Relaxed crystal structures

TaCo3CuAs4 (P4/nmm), relaxed in r2SCAN+rVV10:
{"group": "P4/nmm", "origin": 2, "cell": {"a": 3.75, "c": 18.476}, "sites": [["Ta", "2c", 0.25, 0.25, 0.1063], ["Co", "2c", 0.25, 0.25, 0.4256], ["Co", "4f", 0.75, 0.25, 0.2276], ["Cu", "2c", 0.25, 0.25, 0.6704], ["As", "2a", 0.75, 0.25, 0], ["As", "2b", 0.75, 0.25, 0.5], ["As", "2c", 0.25, 0.25, 0.303], ["As", "2c", 0.25, 0.25, 0.8459]]}

TaCo3CuAs4 (Pm), relaxed in r2SCAN+rVV10:
{"group": "Pm", "cell": {"a": 6.51, "b": 3.748, "c": 5.472, "beta": 91.4}, "sites": [["Cu", "1a", 0.21, 0, 0.99], ["Co", "1b", 0.7432, 0.5, 0.008], ["Co", "1a", 0.3174, 0, 0.5029], ["Ta", "1b", 0.691, 0.5, 0.5133], ["Co", "1a", 0.9267, 0, 0.3282], ["As", "1a", 0.5723, 0, 0.2], ["As", "1b", 0.1146, 0.5, 0.3139], ["As", "1a", 0.8947, 0, 0.7639], ["As", "1b", 0.3895, 0.5, 0.7868]]}

TaCo3CuAs4 (P21/m), relaxed in r2SCAN+rVV10:
{"group": "P2_1/m", "cell": {"a": 5.904, "b": 3.45, "c": 49.247, "beta": 92.29}, "sites": [["Co", "2e", 0.2499, 0.25, 0], ["As", "2e", 0.5933, 0.25, 0.0252], ["As", "2e", 0.0933, 0.75, 0.0252], ["Ta", "2e", 0.2703, 0.25, 0.0596], ["Ta", "2e", 0.7697, 0.75, 0.0596], ["As", "2e", 0.6158, 0.25, 0.0947], ["As", "2e", 0.1167, 0.75, 0.0946], ["Ta", "2e", 0.2903, 0.25, 0.13], ["Ta", "2e", 0.7964, 0.75, 0.13], ["As", "2e", 0.6376, 0.25, 0.1626], ["As", "2e", 0.1397, 0.75, 0.1646], ["Co", "2e", 0.3275, 0.25, 0.1904], ["Co", "2e", 0.7953, 0.75, 0.1901], ["As", "2e", 0.9873, 0.25, 0.2117], ["As", "2e", 0.4852, 0.75, 0.2178], ["Co", "2e", 0.2959, 0.25, 0.2421], ["Co", "2e", 0.8695, 0.75, 0.242], ["As", "2e", 0.6709, 0.25, 0.263], ["As", "2e", 0.1771, 0.75, 0.2724], ["Co", "2e", 0.3924, 0.25, 0.294], ["Co", "2e", 0.8018, 0.75, 0.2942], ["As", "2e", 0.0191, 0.25, 0.3155], ["As", "2e", 0.5225, 0.75, 0.3254], ["Co", "2e", 0.3188, 0.25, 0.3464], ["Co", "2e", 0.9111, 0.75, 0.3471], ["As", "2e", 0.7081, 0.25, 0.3682], ["As", "2e", 0.2105, 0.75, 0.3783], ["Co", "2e", 0.426, 0.25, 0.3981], ["Co", "2e", 0.8322, 0.75, 0.4002], ["As", "2e", 0.0546, 0.25, 0.4203], ["As", "2e", 0.5654, 0.75, 0.4335], ["Co", "2e", 0.3546, 0.25, 0.4489], ["Cu", "2e", 1.0325, 0.75, 0.4583], ["Cu", "2e", 0.7444, 0.25, 0.4719], ["Cu", "2e", 0.4464, 0.75, 0.4838], ["Cu", "2e", 0.144, 0.25, 0.4932]]}

TaCo3CuAs4 (Pm), relaxed in r2SCAN+rVV10:
{"group": "Pm", "cell": {"a": 5.868, "b": 3.442, "c": 49.609, "beta": 91.95}, "sites": [["Cu", "1b", 0.856, 0.5, 0.5068], ["Cu", "1a", 0.549, 0, 0.5185], ["Cu", "1b", 0.2564, 0.5, 0.5302], ["Cu", "1a", 0.9651, 0, 0.5399], ["Co", "1b", 0.6589, 0.5, 0.5516], ["As", "1a", 0.4923, 0, 0.575], ["As", "1b", 1.0042, 0.5, 0.5759], ["Ta", "1a", 0.1743, 0, 0.6094], ["Ta", "1b", 0.6754, 0.5, 0.6094], ["As", "1a", 0.5205, 0, 0.6447], ["As", "1b", 1.0191, 0.5, 0.6446], ["Ta", "1a", 0.1947, 0, 0.6791], ["Ta", "1b", 0.6943, 0.5, 0.6791], ["As", "1a", 0.5395, 0, 0.7139], ["As", "1b", 1.0396, 0.5, 0.7139], ["Ta", "1a", 0.2147, 0, 0.7485], ["Ta", "1b", 0.7145, 0.5, 0.7485], ["As", "1a", 0.559, 0, 0.7832], ["As", "1b", 0.0602, 0.5, 0.783], ["Ta", "1a", 0.2312, 0, 0.8183], ["Ta", "1b", 0.738, 0.5, 0.8182], ["As", "1a", 0.5777, 0, 0.8507], ["As", "1b", 0.0797, 0.5, 0.8529], ["Co", "1a", 0.2674, 0, 0.8785], ["Co", "1b", 0.7321, 0.5, 0.8782], ["As", "1a", 0.9243, 0, 0.8995], ["As", "1b", 0.4219, 0.5, 0.906], ["Co", "1a", 0.2304, 0, 0.93], ["Co", "1b", 0.8065, 0.5, 0.9299], ["As", "1a", 0.6059, 0, 0.9508], ["As", "1b", 0.1119, 0.5, 0.9602], ["Co", "1a", 0.3263, 0, 0.9819], ["Co", "1b", 0.7346, 0.5, 0.9819], ["As", "1a", 0.9519, 0, 0.003], ["As", "1b", 0.4541, 0.5, 0.013], ["Co", "1a", 0.25, 0, 0.0342], ["Co", "1b", 0.8407, 0.5, 0.0343], ["As", "1a", 0.6371, 0, 0.0555], ["As", "1b", 0.1398, 0.5, 0.0653], ["Co", "1a", 0.3559, 0, 0.0865], ["Co", "1b", 0.766, 0.5, 0.0867], ["As", "1a", 0.9815, 0, 0.1079], ["As", "1b", 0.4844, 0.5, 0.1177], ["Co", "1a", 0.281, 0, 0.1389], ["Co", "1b", 0.8706, 0.5, 0.1391], ["As", "1a", 0.6672, 0, 0.1603], ["As", "1b", 0.1701, 0.5, 0.1701], ["Co", "1a", 0.3857, 0, 0.1913], ["Co", "1b", 0.7961, 0.5, 0.1915], ["As", "1a", 1.0118, 0, 0.2127], ["As", "1b", 0.5146, 0.5, 0.2225], ["Co", "1a", 0.3111, 0, 0.2437], ["Co", "1b", 0.9013, 0.5, 0.2439], ["As", "1a", 0.6976, 0, 0.265], ["As", "1b", 0.2003, 0.5, 0.2749], ["Co", "1a", 0.4168, 0, 0.296], ["Co", "1b", 0.8256, 0.5, 0.2963], ["As", "1a", 0.0414, 0, 0.3174], ["As", "1b", 0.5451, 0.5, 0.3274], ["Co", "1a", 0.3398, 0, 0.3482], ["Co", "1b", 0.9336, 0.5, 0.3489], ["As", "1a", 0.7289, 0, 0.37], ["As", "1b", 0.2313, 0.5, 0.38], ["Co", "1a", 0.4461, 0, 0.3998], ["Co", "1b", 0.8496, 0.5, 0.4018], ["As", "1a", 0.0731, 0, 0.4213], ["As", "1b", 0.5848, 0.5, 0.4357], ["Co", "1a", 0.3678, 0, 0.4502], ["Cu", "1b", 0.0351, 0.5, 0.4587], ["Cu", "1a", 0.7482, 0, 0.4737], ["Cu", "1b", 0.4447, 0.5, 0.4857], ["Cu", "1a", 0.1502, 0, 0.4939]]}

TaCo3CuAs4 (R3m), relaxed in r2SCAN+rVV10:
{"group": "R3m", "cell": {"a": 3.556, "c": 36.104}, "sites": [["Ta", "3a", 0, 0, 0], ["Co", "3a", 0, 0, 0.0795], ["Co", "3a", 0, 0, 0.9204], ["Co", "3a", 0, 0, 0.1491], ["Cu", "3a", 0, 0, 0.5188], ["As", "3a", 0, 0, 0.712], ["As", "3a", 0, 0, 0.6213], ["As", "3a", 0, 0, 0.4467], ["As", "3a", 0, 0, 0.2199]]}

TaCo3CuAs4 (Pm), relaxed in r2SCAN+rVV10:
{"group": "Pm", "cell": {"a": 6.417, "b": 3.679, "c": 10.759, "beta": 92.16}, "sites": [["Ta", "1a", 0, 0, 0], ["Ta", "1b", 0.4711, 0.5, 0.9883], ["Co", "1a", 0.0333, 0, 0.4928], ["Co", "1a", 0.3057, 0, 0.8395], ["Co", "1a", 0.6931, 0, 0.6138], ["Co", "1b", 0.1639, 0.5, 0.1616], ["Co", "1b", 0.5073, 0.5, 0.7384], ["Co", "1b", 0.5232, 0.5, 0.2759], ["Cu", "1a", 0.962, 0, 0.2616], ["Cu", "1b", 0.4844, 0.5, 0.5042], ["As", "1a", 0.3263, 0, 0.6291], ["As", "1a", 0.3721, 0, 0.151], ["As", "1a", 0.6724, 0, 0.394], ["As", "1a", 0.6778, 0, 0.8399], ["As", "1b", 0.0984, 0.5, 0.8329], ["As", "1b", 0.1685, 0.5, 0.3775], ["As", "1b", 0.8041, 0.5, 0.1325], ["As", "1b", 0.9007, 0.5, 0.6222]]}
